Relaxed structures: P63/mmc Zr(0001) on P63/mmc Nb2AlC(0001)

12 cells of Zr(0001) on 13 of Nb2AlC(0001), with [01-10] along [7-5-20]; the film is strained by −0.4% and −0.4% in the plane and +0.3% along its normal. The learned potential PET-MAD placed the film on the substrate, for up to three pairs of terminations. DFT then relaxed up to 6 Å on each side of the interface, with the rest of the substrate held and the rest of the film rigid, and the same atoms of each slab alone.

The interface (Al26C26Nb52Zr60), relaxed in r2SCAN+rVV10:
164
Lattice="-3.0966 10.7269 0 -7.7415 -8.0452 0 0 0 38.4" pbc="T T F"
Al -7.737 -6.26 6.972
Al -6.189 -3.578 6.972
Al -7.737 -0.896 6.972
Al -4.64 -0.896 6.972
Al -1.544 -0.896 6.972
Al -9.285 1.786 6.972
Al -6.189 1.786 6.972
Al -3.092 1.786 6.972
Al -7.737 4.467 6.972
Al -4.64 4.467 6.972
Al -1.544 4.467 6.972
Al -6.189 7.149 6.972
Al -3.092 7.149 6.972
Nb -7.743 -4.472 9.188
Nb -4.646 -4.472 9.188
Nb -9.291 -1.79 9.188
Nb -6.194 -1.79 9.188
Nb -3.098 -1.79 9.188
Nb -7.743 0.892 9.188
Nb -4.646 0.892 9.188
Nb -1.549 0.892 9.188
Nb -9.291 3.574 9.188
Nb -6.194 3.574 9.188
Nb -3.098 3.574 9.188
Nb -4.646 6.255 9.188
Nb -3.098 8.937 9.188
C -6.194 -5.363 10.424
C -7.742 -2.681 10.424
C -4.646 -2.682 10.424
C -9.291 0 10.424
C -6.194 0 10.424
C -3.097 0 10.424
C -0.001 0 10.424
C -7.742 2.682 10.424
C -4.646 2.682 10.424
C -1.549 2.682 10.424
C -6.194 5.364 10.424
C -3.097 5.364 10.424
C -4.646 8.045 10.424
Nb -7.741 -6.257 11.677
Nb -6.193 -3.576 11.677
Nb -7.741 -0.894 11.677
Nb -4.645 -0.894 11.677
Nb -1.548 -0.894 11.677
Nb -9.29 1.788 11.677
Nb -6.193 1.788 11.677
Nb -3.097 1.788 11.677
Nb -7.742 4.47 11.677
Nb -4.645 4.47 11.677
Nb -1.548 4.47 11.677
Nb -6.193 7.151 11.677
Nb -3.097 7.151 11.677
Al -7.741 -4.47 13.907
Al -4.645 -4.47 13.907
Al -9.29 -1.788 13.907
Al -6.193 -1.788 13.907
Al -3.097 -1.788 13.907
Al -7.741 0.894 13.907
Al -4.645 0.894 13.907
Al -1.548 0.894 13.907
Al -9.29 3.576 13.907
Al -6.193 3.576 13.907
Al -3.097 3.576 13.907
Al -4.645 6.257 13.907
Al -3.097 8.939 13.907
Nb -6.193 -3.578 16.141
Nb -4.648 -0.88 16.143
Nb -1.552 -0.886 16.139
Nb -7.748 4.472 16.15
Nb -6.196 7.158 16.142
Nb -3.087 7.156 16.147
Nb -7.747 -6.258 16.151
Nb -7.733 -0.895 16.159
Nb -9.291 1.789 16.158
Nb -6.19 1.801 16.16
Nb -3.097 1.808 16.151
Nb -4.644 4.486 16.15
Nb -1.541 4.478 16.152
C -6.188 -5.4 17.406
C -7.718 -2.696 17.412
C -4.637 -2.705 17.381
C -9.289 0.006 17.413
C -6.192 -0.009 17.415
C -3.13 0.004 17.39
C -0.035 -0.008 17.403
C -7.744 2.676 17.417
C -4.648 2.71 17.415
C -1.559 2.688 17.414
C -6.179 5.372 17.39
C -3.079 5.403 17.406
C -4.66 8.055 17.377
Nb -7.715 -4.515 18.605
Nb -4.64 -4.526 18.64
Nb -6.144 -1.821 18.645
Nb -3.122 -1.78 18.635
Nb -4.687 0.931 18.649
Nb -1.621 0.882 18.621
Nb -9.321 3.499 18.647
Nb -3.105 3.645 18.618
Nb -4.638 6.289 18.641
Nb -3.12 8.922 18.643
Nb -9.222 -1.767 18.652
Nb -7.732 0.882 18.655
Nb -6.207 3.598 18.655
Zr -4.771 -3.181 21.239
Zr -7.221 -0.959 21.232
Zr -9.405 1.27 21.245
Zr -6.324 2.06 21.216
Zr -4.766 8.363 21.226
Zr -7.925 -4.056 21.338
Zr -3.984 -0.221 21.27
Zr -0.787 0.763 21.301
Zr -3.253 2.86 21.301
Zr -8.556 4.453 21.269
Zr -5.544 5.188 21.269
Zr -2.591 6.125 21.287
Zr -7.348 -5.927 23.783
Zr -6.606 -2.775 23.783
Zr -3.501 -1.925 23.815
Zr -8.939 -0.545 23.795
Zr -5.841 0.315 23.79
Zr -2.715 1.203 23.788
Zr -8.121 2.563 23.785
Zr -5.046 3.418 23.796
Zr -1.979 4.352 23.782
Zr -7.359 5.704 23.809
Zr -4.274 6.592 23.812
Zr -3.496 9.73 23.804
Zr -7.882 -4.14 26.378
Zr -4.786 -3.246 26.378
Zr -7.108 -1.011 26.378
Zr -4.011 -0.117 26.378
Zr -0.915 0.777 26.378
Zr -9.431 1.224 26.378
Zr -6.334 2.118 26.378
Zr -3.237 3.012 26.378
Zr -8.656 4.352 26.378
Zr -5.56 5.246 26.378
Zr -2.463 6.14 26.378
Zr -4.786 8.375 26.378
Zr -7.367 -5.927 28.988
Zr -6.593 -2.798 28.988
Zr -3.496 -1.904 28.988
Zr -8.915 -0.563 28.988
Zr -5.819 0.331 28.988
Zr -2.722 1.225 28.988
Zr -8.141 2.565 28.988
Zr -5.045 3.459 28.988
Zr -1.948 4.353 28.988
Zr -7.367 5.694 28.988
Zr -4.27 6.588 28.988
Zr -3.496 9.717 28.988
Zr -7.889 -4.145 31.422
Zr -4.792 -3.251 31.422
Zr -7.115 -1.016 31.422
Zr -4.018 -0.122 31.422
Zr -0.921 0.772 31.422
Zr -9.437 1.219 31.422
Zr -6.341 2.113 31.422
Zr -3.244 3.007 31.422
Zr -8.663 4.348 31.422
Zr -5.566 5.242 31.422
Zr -2.47 6.135 31.422
Zr -4.792 8.37 31.422

The strained slab of P63/mmc Zr(0001) alone (Zr60), relaxed in r2SCAN+rVV10:
60
Lattice="-3.0966 10.7269 0 -7.7415 -8.0452 0 0 0 24" pbc="T T F"
Zr -7.893 -4.127 6.954
Zr -4.797 -3.233 6.954
Zr -7.119 -0.999 6.954
Zr -4.022 -0.105 6.954
Zr -0.926 0.789 6.954
Zr -9.441 1.236 6.954
Zr -6.345 2.13 6.954
Zr -3.248 3.024 6.954
Zr -8.667 4.365 6.954
Zr -5.571 5.259 6.954
Zr -2.474 6.153 6.954
Zr -4.797 8.387 6.954
Zr -7.376 -5.913 9.37
Zr -6.602 -2.785 9.37
Zr -3.505 -1.891 9.37
Zr -8.924 -0.55 9.37
Zr -5.828 0.344 9.37
Zr -2.731 1.238 9.37
Zr -8.15 2.579 9.37
Zr -5.053 3.473 9.37
Zr -1.957 4.367 9.37
Zr -7.376 5.708 9.37
Zr -4.279 6.601 9.37
Zr -3.505 9.73 9.37
Zr -7.89 -4.129 11.997
Zr -4.794 -3.235 11.997
Zr -7.116 -1 11.997
Zr -4.019 -0.106 11.997
Zr -0.923 0.788 11.997
Zr -9.438 1.235 11.997
Zr -6.342 2.129 11.997
Zr -3.245 3.022 11.997
Zr -8.664 4.363 11.997
Zr -5.568 5.257 11.997
Zr -2.471 6.151 11.997
Zr -4.794 8.386 11.997
Zr -7.375 -5.916 14.607
Zr -6.601 -2.787 14.607
Zr -3.504 -1.893 14.607
Zr -8.923 -0.553 14.607
Zr -5.827 0.341 14.607
Zr -2.73 1.235 14.607
Zr -8.149 2.576 14.607
Zr -5.053 3.47 14.607
Zr -1.956 4.364 14.607
Zr -7.375 5.705 14.607
Zr -4.278 6.599 14.607
Zr -3.504 9.728 14.607
Zr -7.897 -4.134 17.041
Zr -4.8 -3.24 17.041
Zr -7.123 -1.005 17.041
Zr -4.026 -0.111 17.041
Zr -0.929 0.783 17.041
Zr -9.445 1.23 17.041
Zr -6.349 2.124 17.041
Zr -3.252 3.018 17.041
Zr -8.671 4.358 17.041
Zr -5.574 5.252 17.041
Zr -2.478 6.146 17.041
Zr -4.8 8.381 17.041

The interface (Al26C26Nb52Zr60), relaxed in r2SCAN+rVV10:
164
Lattice="-3.0966 10.7269 0 -7.7415 -8.0452 0 0 0 38.4" pbc="T T F"
Nb -7.739 -6.259 7.133
Nb -6.191 -3.577 7.133
Nb -7.739 -0.895 7.133
Nb -4.642 -0.895 7.133
Nb -1.546 -0.895 7.133
Nb -9.287 1.787 7.133
Nb -6.191 1.787 7.133
Nb -3.094 1.787 7.133
Nb -7.739 4.468 7.133
Nb -4.642 4.468 7.133
Nb -1.546 4.468 7.133
Nb -6.191 7.15 7.133
Nb -3.094 7.15 7.133
C -6.19 -5.366 8.303
C -7.739 -2.684 8.303
C -4.642 -2.684 8.303
C -9.287 -0.003 8.303
C -6.19 -0.003 8.303
C -3.094 -0.003 8.303
C -10.835 2.679 8.303
C -7.739 2.679 8.303
C -4.642 2.679 8.303
C -1.546 2.679 8.303
C -6.19 5.361 8.303
C -3.094 5.361 8.303
C -4.642 8.043 8.303
Nb -7.737 -4.471 9.555
Nb -4.641 -4.471 9.555
Nb -9.285 -1.789 9.555
Nb -6.189 -1.789 9.555
Nb -3.092 -1.789 9.555
Nb -7.737 0.893 9.555
Nb -4.641 0.893 9.555
Nb -1.544 0.893 9.555
Nb -9.285 3.575 9.555
Nb -6.189 3.575 9.555
Nb -3.092 3.575 9.555
Nb -4.641 6.256 9.555
Nb -3.092 8.938 9.555
Al -7.741 -6.257 11.791
Al -6.193 -3.576 11.791
Al -7.741 -0.894 11.791
Al -4.645 -0.894 11.791
Al -1.548 -0.894 11.791
Al -9.29 1.788 11.791
Al -6.193 1.788 11.791
Al -3.097 1.788 11.791
Al -7.742 4.47 11.791
Al -4.645 4.47 11.791
Al -1.548 4.47 11.791
Al -6.193 7.151 11.791
Al -3.097 7.151 11.791
Nb -7.748 -4.472 14.026
Nb -4.644 -4.477 14.027
Nb -9.302 -1.788 14.025
Nb -6.196 -1.785 14.024
Nb -3.093 -1.784 14.027
Nb -7.737 0.867 14.036
Nb -4.638 0.893 14.025
Nb -1.534 0.911 14.036
Nb -9.29 3.562 14.025
Nb -6.199 3.562 14.021
Nb -3.103 3.58 14.024
Nb -4.671 6.258 14.037
Nb -3.1 8.935 14.03
C -4.643 -2.671 15.25
C -7.716 -8.016 15.296
C -6.189 -5.369 15.254
C -7.752 -2.679 15.253
C -9.285 -0.037 15.298
C -6.18 -0.024 15.295
C -3.069 0.023 15.268
C -7.737 2.647 15.266
C -4.645 2.682 15.264
C -1.536 2.708 15.294
C -6.223 5.363 15.294
C -3.133 5.379 15.269
C -4.686 8.055 15.296
Nb -6.192 -3.569 16.466
Nb -4.585 -0.877 16.497
Nb -1.513 -0.855 16.499
Nb -9.276 1.744 16.499
Nb -6.17 1.761 16.513
Nb -3.084 1.825 16.514
Nb -7.763 4.407 16.499
Nb -4.679 4.463 16.511
Nb -1.59 4.525 16.498
Nb -3.151 7.166 16.506
Nb -7.708 -6.2 16.561
Nb -7.722 -0.945 16.566
Nb -6.263 7.155 16.566
Al -3.068 8.936 18.738
Al -5.388 -5.027 18.769
Al -7.839 -3.531 18.767
Al -5.287 -2.196 18.769
Al -2.634 -1.874 18.831
Al -9.475 -1.419 18.831
Al -4.562 0.901 18.786
Al -7.554 0.965 18.777
Al -1.69 1.016 18.776
Al -9.555 3.242 18.827
Al -6.223 3.507 18.791
Al -3.131 3.659 18.793
Al -4.724 6.062 18.776
Zr -7.492 -5.201 21.059
Zr -4.093 -3.929 21.061
Zr -6.899 -1.631 21.063
Zr -3.832 -0.869 21.21
Zr -0.701 -0.177 21.213
Zr -9.049 0.69 21.225
Zr -5.995 1.487 21.244
Zr -2.916 2.084 21.236
Zr -8.094 3.763 21.221
Zr -4.967 4.45 21.247
Zr -1.937 5.119 21.233
Zr -4.099 7.493 21.208
Zr -6.185 -3.585 23.468
Zr -6.976 -6.754 23.666
Zr -3.042 -2.684 23.657
Zr -8.517 -1.318 23.67
Zr -5.472 -0.472 23.718
Zr -1.489 3.508 23.72
Zr -6.938 4.975 23.718
Zr -2.366 0.403 23.76
Zr -7.732 1.843 23.767
Zr -4.63 2.671 23.755
Zr -3.801 5.78 23.762
Zr -3.086 8.93 23.789
Zr -7.461 -4.928 26.299
Zr -4.364 -4.034 26.299
Zr -6.687 -1.8 26.299
Zr -3.59 -0.906 26.299
Zr -0.494 -0.012 26.299
Zr -9.009 0.435 26.299
Zr -5.913 1.329 26.299
Zr -2.816 2.223 26.299
Zr -8.235 3.564 26.299
Zr -5.139 4.458 26.299
Zr -2.042 5.352 26.299
Zr -4.364 7.587 26.299
Zr -6.946 -6.715 28.909
Zr -6.172 -3.587 28.909
Zr -3.075 -2.693 28.909
Zr -8.494 -1.352 28.909
Zr -5.398 -0.458 28.909
Zr -2.301 0.436 28.909
Zr -7.72 1.777 28.909
Zr -4.623 2.671 28.909
Zr -1.527 3.565 28.909
Zr -6.946 4.906 28.909
Zr -3.849 5.799 28.909
Zr -3.075 8.928 28.909
Zr -7.468 -4.933 31.343
Zr -4.371 -4.039 31.343
Zr -6.694 -1.804 31.343
Zr -3.597 -0.911 31.343
Zr -0.5 -0.017 31.343
Zr -9.016 0.43 31.343
Zr -5.919 1.324 31.343
Zr -2.823 2.218 31.343
Zr -8.242 3.559 31.343
Zr -5.145 4.453 31.343
Zr -2.049 5.347 31.343
Zr -4.371 7.582 31.343
